Relaxed structures from a DFT study of WI3 adsorbed on W(110)

They can include metastable forms and reference structures, such as a clean host or a free molecule. Learned potentials proposed many of the starting structures, and made any amorphous part.

A slab (I3W65), relaxed in rev-vdW-DF2 with the first 32 atoms held:
68
Lattice="10.9878 0 0 -3.6626 10.3594 0 0 0 25" pbc="T T F"
W 0 0 6
W 2.747 0 6
W 5.494 0 6
W 8.241 0 6
W -0.916 2.59 6
W 1.831 2.59 6
W 4.578 2.59 6
W 7.325 2.59 6
W -1.831 5.18 6
W 0.916 5.18 6
W 3.663 5.18 6
W 6.41 5.18 6
W -2.747 7.769 6
W 0 7.769 6
W 2.747 7.769 6
W 5.494 7.769 6
W 0.916 1.295 8.243
W 3.663 1.295 8.243
W 6.41 1.295 8.243
W 9.156 1.295 8.243
W 0 3.885 8.243
W 2.747 3.885 8.243
W 5.494 3.885 8.243
W 8.241 3.885 8.243
W -0.916 6.475 8.243
W 1.831 6.475 8.243
W 4.578 6.475 8.243
W 7.325 6.475 8.243
W -1.831 9.064 8.243
W 0.916 9.064 8.243
W 3.663 9.064 8.243
W 6.41 9.064 8.243
W 2.733 0.01 10.475
W 5.492 0.01 10.502
W 8.238 0.002 10.489
W -0.9 2.579 10.483
W 1.843 2.594 10.495
W 4.605 2.617 10.466
W 7.331 2.591 10.497
W 0.912 5.182 10.489
W 3.658 5.189 10.491
W 6.397 5.189 10.461
W 9.157 5.173 10.497
W 8.224 7.736 10.466
W -0.01 7.768 10.502
W 2.733 7.779 10.486
W 5.484 7.771 10.491
W 7.325 10.347 10.495
W 5.478 3.926 12.647
W 8.263 3.869 12.629
W 7.281 6.476 12.647
W 6.489 1.264 12.701
W 9.168 1.304 12.664
W 3.696 1.354 12.674
W -0.005 3.87 12.664
W 2.694 3.935 12.656
W -0.86 6.41 12.701
W 1.822 6.513 12.665
W 4.561 6.487 12.656
W -1.876 9.013 12.674
W 0.871 9.096 12.713
W 3.623 9.06 12.665
W 6.345 9.097 12.656
W 0.928 1.286 12.782
W 2.503 0.173 14.544
I 5.275 2.359 15.002
I -2.297 7.189 15.002
I 1.913 0.59 17.117

A slab (I3W65), relaxed in rev-vdW-DF2 with the first 32 atoms held:
68
Lattice="10.9878 0 0 -3.6626 10.3594 0 0 0 25" pbc="T T F"
W 0 0 6
W 2.747 0 6
W 5.494 0 6
W 8.241 0 6
W -0.916 2.59 6
W 1.831 2.59 6
W 4.578 2.59 6
W 7.325 2.59 6
W -1.831 5.18 6
W 0.916 5.18 6
W 3.663 5.18 6
W 6.41 5.18 6
W -2.747 7.769 6
W 0 7.769 6
W 2.747 7.769 6
W 5.494 7.769 6
W 0.916 1.295 8.243
W 3.663 1.295 8.243
W 6.41 1.295 8.243
W 9.156 1.295 8.243
W 0 3.885 8.243
W 2.747 3.885 8.243
W 5.494 3.885 8.243
W 8.241 3.885 8.243
W -0.916 6.475 8.243
W 1.831 6.475 8.243
W 4.578 6.475 8.243
W 7.325 6.475 8.243
W -1.831 9.064 8.243
W 0.916 9.064 8.243
W 3.663 9.064 8.243
W 6.41 9.064 8.243
W 2.764 0.029 10.462
W 5.496 0.011 10.488
W -0.909 2.583 10.489
W 1.832 2.592 10.49
W 4.576 2.598 10.506
W 7.331 2.584 10.485
W 0.917 5.184 10.491
W 3.646 5.195 10.475
W 6.39 5.168 10.477
W 9.139 5.17 10.483
W 0 7.784 10.488
W 2.742 7.769 10.499
W 5.497 7.763 10.492
W 8.24 7.756 10.487
W 4.587 10.351 10.492
W 7.324 10.355 10.478
W -0.032 3.884 12.648
W 5.506 3.877 12.63
W -1.843 9.11 12.65
W 3.662 9.094 12.639
W 0.887 1.324 12.685
W 3.709 1.263 12.676
W 6.418 1.305 12.659
W 9.164 1.281 12.658
W 2.731 3.905 12.677
W 8.243 3.853 12.658
W -0.926 6.439 12.728
W 1.849 6.441 12.692
W 7.341 6.433 12.712
W 4.571 6.492 12.677
W 0.907 9.081 12.691
W 6.422 9.073 12.712
W -2.313 7.597 14.583
I 2.361 2.217 14.994
I 0.56 7.467 15.134
I 5.909 7.456 15.165

A slab (I3W65), relaxed in rev-vdW-DF2 with the first 32 atoms held:
68
Lattice="10.9878 0 0 -3.6626 10.3594 0 0 0 25" pbc="T T F"
W 0 0 6
W 2.747 0 6
W 5.494 0 6
W 8.241 0 6
W -0.916 2.59 6
W 1.831 2.59 6
W 4.578 2.59 6
W 7.325 2.59 6
W -1.831 5.18 6
W 0.916 5.18 6
W 3.663 5.18 6
W 6.41 5.18 6
W -2.747 7.769 6
W 0 7.769 6
W 2.747 7.769 6
W 5.494 7.769 6
W 0.916 1.295 8.243
W 3.663 1.295 8.243
W 6.41 1.295 8.243
W 9.156 1.295 8.243
W 0 3.885 8.243
W 2.747 3.885 8.243
W 5.494 3.885 8.243
W 8.241 3.885 8.243
W -0.916 6.475 8.243
W 1.831 6.475 8.243
W 4.578 6.475 8.243
W 7.325 6.475 8.243
W -1.831 9.064 8.243
W 0.916 9.064 8.243
W 3.663 9.064 8.243
W 6.41 9.064 8.243
W 2.751 0.013 10.482
W 5.495 0.006 10.5
W 10.984 -0.001 10.51
W 1.818 2.597 10.494
W 4.564 2.597 10.494
W 7.316 2.56 10.467
W 10.06 2.581 10.483
W 0.91 5.187 10.493
W 3.654 5.187 10.495
W 6.409 5.16 10.479
W 9.146 5.188 10.481
W -2.729 7.778 10.499
W 0.022 7.791 10.466
W 2.764 7.778 10.472
W 5.507 7.764 10.496
W 4.593 10.344 10.494
W 6.388 1.287 12.631
W 0.91 9.069 12.639
W 0.915 1.333 12.65
W 3.653 1.301 12.663
W 9.187 1.269 12.721
W 8.193 3.847 12.664
W -0.008 3.91 12.677
W 2.764 3.858 12.665
W 5.465 3.892 12.658
W 7.302 6.447 12.736
W -0.887 6.518 12.682
W 1.853 6.491 12.688
W 4.557 6.472 12.652
W -1.805 9.089 12.687
W 3.664 9.05 12.653
W 6.369 9.078 12.71
W 8.781 5.418 14.581
I 0.665 5.424 15.136
I 7.791 8.194 15.113
I 8.625 2.544 15.294

A slab (I3W65), relaxed in rev-vdW-DF2 with the first 32 atoms held:
68
Lattice="10.9878 0 0 -3.6626 10.3594 0 0 0 25" pbc="T T F"
W 0 0 6
W 2.747 0 6
W 5.494 0 6
W 8.241 0 6
W -0.916 2.59 6
W 1.831 2.59 6
W 4.578 2.59 6
W 7.325 2.59 6
W -1.831 5.18 6
W 0.916 5.18 6
W 3.663 5.18 6
W 6.41 5.18 6
W -2.747 7.769 6
W 0 7.769 6
W 2.747 7.769 6
W 5.494 7.769 6
W 0.916 1.295 8.243
W 3.663 1.295 8.243
W 6.41 1.295 8.243
W 9.156 1.295 8.243
W 0 3.885 8.243
W 2.747 3.885 8.243
W 5.494 3.885 8.243
W 8.241 3.885 8.243
W -0.916 6.475 8.243
W 1.831 6.475 8.243
W 4.578 6.475 8.243
W 7.325 6.475 8.243
W -1.831 9.064 8.243
W 0.916 9.064 8.243
W 3.663 9.064 8.243
W 6.41 9.064 8.243
W 5.476 0.012 10.508
W 8.228 0.003 10.487
W 1.83 2.588 10.478
W 4.583 2.595 10.509
W 7.32 2.595 10.502
W 10.07 2.575 10.48
W -1.814 5.167 10.508
W 0.918 5.186 10.509
W 3.683 5.209 10.463
W 6.419 5.189 10.474
W -2.739 7.758 10.487
W 0.007 7.766 10.502
W 2.753 7.782 10.474
W 5.495 7.77 10.489
W 7.305 10.331 10.451
W -0.93 10.352 10.48
W 0.885 1.251 12.644
W 2.786 3.94 12.634
W 8.258 3.884 12.65
W 4.572 6.466 12.632
W 7.327 6.463 12.65
W 0.909 9.08 12.649
W 3.652 9.062 12.65
W 6.406 9.061 12.622
W 6.464 1.249 12.697
W 9.13 1.311 12.654
W 5.509 3.918 12.702
W -0.976 6.51 12.698
W 1.858 6.5 12.702
W -1.808 9.046 12.654
W 3.599 1.305 12.805
W 0.03 3.829 12.805
W 1.797 2.54 14.525
I 5.287 2.223 15.028
I 0.336 5.727 15.029
I 1.507 2.13 17.151
